Relaxed structures: Fm-3m Ar(100) on Pnma BaSi2O5(100)

10 cells of Ar(100) on 4 of BaSi2O5(100), with [011] along [010]; the film is strained by +4.6% and +0.1% in the plane and −3.6% along its normal. The learned potential PET-MAD placed the film on the substrate, for up to three pairs of terminations. DFT then relaxed up to 6 Å on each side of the interface, with the rest of the substrate held and the rest of the film rigid, and the same atoms of each slab alone.

The interface (Ar70Ba24O120Si48), relaxed in r2SCAN+rVV10:
262
Lattice="0 7.658 0 -18.3226 0 0 0 0 51.2" pbc="T T F"
Ba -15.06 1.917 6.864
Ba -10.48 1.917 6.864
Ba -5.899 1.917 6.864
Ba -1.319 1.917 6.864
O -17.139 0.407 7.21
O -12.558 0.407 7.21
O -7.978 0.407 7.21
O -3.397 0.407 7.21
O -17.138 3.424 7.212
O -12.557 3.424 7.212
O -7.977 3.424 7.212
O -3.396 3.424 7.212
O -18.118 5.745 8.184
O -13.538 5.745 8.184
O -8.957 5.745 8.184
O -4.376 5.745 8.184
Si -17.67 4.213 8.467
Si -13.089 4.213 8.467
Si -8.508 4.213 8.467
Si -3.928 4.213 8.467
Si -17.669 7.277 8.466
Si -13.089 7.277 8.466
Si -8.508 7.277 8.466
Si -3.927 7.277 8.466
O -14.442 0.405 8.994
O -9.861 0.405 8.994
O -5.281 0.405 8.994
O -0.7 0.405 8.994
O -14.445 3.428 8.993
O -9.865 3.428 8.993
O -5.284 3.428 8.993
O -0.703 3.428 8.993
O -16.734 4.273 9.818
O -12.154 4.273 9.818
O -7.573 4.273 9.818
O -2.992 4.273 9.818
O -16.73 7.214 9.814
O -12.15 7.214 9.814
O -7.569 7.214 9.814
O -2.988 7.214 9.814
Si -15.402 0.359 10.318
Si -10.821 0.359 10.318
Si -6.241 0.359 10.318
Si -1.66 0.359 10.318
Si -15.403 3.472 10.318
Si -10.823 3.472 10.318
Si -6.242 3.472 10.318
Si -1.661 3.472 10.318
O -15.844 1.915 10.598
O -11.264 1.915 10.598
O -6.683 1.915 10.598
O -2.103 1.915 10.598
O -14.825 4.107 11.638
O -10.244 4.107 11.638
O -5.664 4.107 11.638
O -1.083 4.107 11.638
O -14.825 7.38 11.638
O -10.244 7.38 11.638
O -5.664 7.38 11.638
O -1.083 7.38 11.638
Ba -17.326 5.743 12.208
Ba -12.746 5.743 12.208
Ba -8.165 5.743 12.208
Ba -3.584 5.743 12.208
Ba -14.738 1.914 13.384
Ba -10.158 1.914 13.384
Ba -5.577 1.914 13.384
Ba -0.996 1.914 13.384
O -17.24 0.278 13.954
O -12.659 0.278 13.954
O -8.078 0.278 13.954
O -3.498 0.278 13.954
O -17.24 3.551 13.954
O -12.659 3.551 13.954
O -8.078 3.551 13.954
O -3.498 3.551 13.954
O -16.175 5.743 14.975
O -11.594 5.743 14.975
O -7.013 5.743 14.975
O -2.433 5.743 14.975
Si -16.654 4.201 15.269
Si -12.073 4.201 15.269
Si -7.493 4.201 15.269
Si -2.912 4.201 15.269
Si -16.654 7.286 15.269
Si -12.073 7.286 15.269
Si -7.493 7.286 15.269
Si -2.912 7.286 15.269
O -15.333 0.453 15.766
O -10.752 0.453 15.766
O -6.171 0.453 15.766
O -1.591 0.453 15.766
O -15.333 3.376 15.766
O -10.752 3.376 15.766
O -6.171 3.376 15.766
O -1.591 3.376 15.766
O -17.623 4.282 16.585
O -13.042 4.282 16.585
O -8.462 4.282 16.585
O -3.881 4.282 16.585
O -17.623 7.205 16.585
O -13.042 7.205 16.585
O -8.462 7.205 16.585
O -3.881 7.205 16.585
Si -14.364 0.372 17.082
Si -9.783 0.372 17.082
Si -5.202 0.372 17.082
Si -0.622 0.372 17.082
Si -14.364 3.457 17.082
Si -9.783 3.457 17.082
Si -5.202 3.457 17.082
Si -0.622 3.457 17.082
O -13.884 1.914 17.376
O -9.304 1.914 17.376
O -4.723 1.914 17.376
O -0.142 1.914 17.376
O -14.949 4.107 18.397
O -10.369 4.107 18.397
O -5.788 4.107 18.397
O -1.207 4.107 18.397
O -14.949 7.38 18.397
O -10.369 7.38 18.397
O -5.788 7.38 18.397
O -1.207 7.38 18.397
Ba -17.029 5.743 18.968
Ba -12.448 5.743 18.968
Ba -7.867 5.743 18.968
Ba -3.287 5.743 18.968
Ba -15.036 1.914 20.143
Ba -10.455 1.914 20.143
Ba -5.875 1.914 20.143
Ba -1.294 1.914 20.143
O -17.142 0.284 20.71
O -12.56 0.284 20.711
O -7.981 0.284 20.713
O -3.403 0.285 20.712
O -17.142 3.543 20.711
O -12.56 3.544 20.713
O -7.98 3.544 20.714
O -3.402 3.544 20.713
O -18.159 5.743 21.76
O -13.581 5.743 21.759
O -9.002 5.742 21.761
O -4.419 5.743 21.761
Si -17.711 4.186 22.036
Si -13.131 4.187 22.037
Si -8.552 4.186 22.037
Si -3.971 4.186 22.038
Si -17.711 7.3 22.035
Si -13.131 7.299 22.035
Si -8.552 7.299 22.036
Si -3.973 7.301 22.036
O -14.457 0.45 22.538
O -9.878 0.448 22.541
O -5.3 0.448 22.542
O -0.716 0.449 22.538
O -14.456 3.378 22.541
O -9.878 3.379 22.543
O -5.298 3.381 22.543
O -0.715 3.38 22.54
O -16.744 4.238 23.355
O -12.165 4.241 23.357
O -7.586 4.243 23.357
O -3.003 4.241 23.356
O -16.744 7.247 23.354
O -12.167 7.244 23.356
O -7.587 7.244 23.357
O -3.005 7.248 23.354
Si -15.396 0.385 23.884
Si -10.82 0.386 23.885
Si -6.241 0.386 23.887
Si -1.656 0.385 23.884
Si -15.396 3.442 23.887
Si -10.819 3.441 23.887
Si -6.24 3.443 23.887
Si -1.656 3.442 23.885
O -15.86 1.913 24.176
O -11.287 1.913 24.175
O -6.707 1.914 24.175
O -2.119 1.913 24.176
O -14.859 4.229 25.144
O -10.282 4.226 25.146
O -5.702 4.225 25.147
O -1.116 4.228 25.142
O -14.859 7.255 25.141
O -10.282 7.259 25.143
O -5.703 7.261 25.147
O -1.117 7.258 25.141
Ba -17.36 5.744 25.48
Ba -12.779 5.743 25.488
Ba -8.207 5.744 25.487
Ba -3.626 5.745 25.479
Ar -11.6 1.726 28.041
Ar -4.32 1.745 28.047
Ar -7.957 1.766 27.976
Ar -15.315 1.791 28.051
Ar -0.674 1.839 28.09
Ar -10.477 5.478 28.646
Ar -14.187 5.449 28.825
Ar -6.765 5.448 28.808
Ar -17.843 5.409 28.97
Ar -3.136 5.38 28.955
Ar -12.334 3.531 31.328
Ar -8.701 3.558 31.322
Ar -12.332 7.445 31.295
Ar -16.004 7.473 31.315
Ar -8.685 7.474 31.267
Ar -5.013 7.468 31.331
Ar -1.357 7.473 31.332
Ar -15.998 3.516 31.381
Ar -5.047 3.512 31.374
Ar -1.355 3.501 31.418
Ar -17.841 1.662 33.887
Ar -14.176 1.662 33.887
Ar -10.512 1.662 33.887
Ar -6.847 1.662 33.887
Ar -3.183 1.662 33.887
Ar -17.841 5.491 33.887
Ar -14.176 5.491 33.887
Ar -10.512 5.491 33.887
Ar -6.847 5.491 33.887
Ar -3.183 5.491 33.887
Ar -16.009 3.577 36.382
Ar -12.344 3.577 36.382
Ar -8.68 3.577 36.382
Ar -5.015 3.577 36.382
Ar -1.35 3.577 36.382
Ar -16.009 7.406 36.382
Ar -12.344 7.406 36.382
Ar -8.68 7.406 36.382
Ar -5.015 7.406 36.382
Ar -1.35 7.406 36.382
Ar -17.841 1.662 38.877
Ar -14.176 1.662 38.877
Ar -10.512 1.662 38.877
Ar -6.847 1.662 38.877
Ar -3.183 1.662 38.877
Ar -17.841 5.491 38.877
Ar -14.176 5.491 38.877
Ar -10.512 5.491 38.877
Ar -6.847 5.491 38.877
Ar -3.183 5.491 38.877
Ar -16.031 3.568 41.501
Ar -12.367 3.568 41.501
Ar -8.702 3.568 41.501
Ar -5.038 3.568 41.501
Ar -1.373 3.568 41.501
Ar -16.031 7.397 41.501
Ar -12.367 7.397 41.501
Ar -8.702 7.397 41.501
Ar -5.038 7.397 41.501
Ar -1.373 7.397 41.501
Ar -17.885 1.655 44.16
Ar -14.22 1.655 44.16
Ar -10.556 1.655 44.16
Ar -6.891 1.655 44.16
Ar -3.227 1.655 44.16
Ar -17.885 5.484 44.16
Ar -14.22 5.484 44.16
Ar -10.556 5.484 44.16
Ar -6.891 5.484 44.16
Ar -3.227 5.484 44.16

The strained slab of Fm-3m Ar(100) alone (Ar70), relaxed in r2SCAN+rVV10:
70
Lattice="0 7.658 0 -18.3226 0 0 0 0 28.8" pbc="T T F"
Ar -17.851 1.667 6.633
Ar -14.198 1.654 6.629
Ar -10.551 1.659 6.625
Ar -6.867 1.653 6.633
Ar -3.193 1.654 6.634
Ar -17.869 5.474 6.63
Ar -14.198 5.487 6.63
Ar -10.528 5.488 6.633
Ar -6.872 5.483 6.634
Ar -3.198 5.492 6.633
Ar -16.005 3.567 9.295
Ar -12.335 3.575 9.292
Ar -8.664 3.572 9.293
Ar -5.011 3.572 9.292
Ar -1.331 3.567 9.291
Ar -16 7.404 9.29
Ar -12.338 7.393 9.292
Ar -8.663 7.398 9.29
Ar -5.003 7.398 9.292
Ar -1.342 7.402 9.294
Ar -17.796 1.668 11.901
Ar -14.132 1.668 11.901
Ar -10.467 1.668 11.901
Ar -6.802 1.668 11.901
Ar -3.138 1.668 11.901
Ar -17.796 5.497 11.901
Ar -14.132 5.497 11.901
Ar -10.467 5.497 11.901
Ar -6.802 5.497 11.901
Ar -3.138 5.497 11.901
Ar -15.964 3.583 14.397
Ar -12.299 3.583 14.397
Ar -8.635 3.583 14.397
Ar -4.97 3.583 14.397
Ar -1.306 3.583 14.397
Ar -15.964 7.412 14.397
Ar -12.299 7.412 14.397
Ar -8.635 7.412 14.397
Ar -4.97 7.412 14.397
Ar -1.306 7.412 14.397
Ar -17.796 1.668 16.892
Ar -14.132 1.668 16.892
Ar -10.467 1.668 16.892
Ar -6.802 1.668 16.892
Ar -3.138 1.668 16.892
Ar -17.796 5.497 16.892
Ar -14.132 5.497 16.892
Ar -10.467 5.497 16.892
Ar -6.802 5.497 16.892
Ar -3.138 5.497 16.892
Ar -15.986 3.574 19.515
Ar -12.322 3.574 19.515
Ar -8.657 3.574 19.515
Ar -4.993 3.574 19.515
Ar -1.328 3.574 19.515
Ar -15.986 7.403 19.515
Ar -12.322 7.403 19.515
Ar -8.657 7.403 19.515
Ar -4.993 7.403 19.515
Ar -1.328 7.403 19.515
Ar -17.84 1.661 22.175
Ar -14.175 1.661 22.175
Ar -10.511 1.661 22.175
Ar -6.846 1.661 22.175
Ar -3.182 1.661 22.175
Ar -17.84 5.49 22.175
Ar -14.175 5.49 22.175
Ar -10.511 5.49 22.175
Ar -6.846 5.49 22.175
Ar -3.182 5.49 22.175
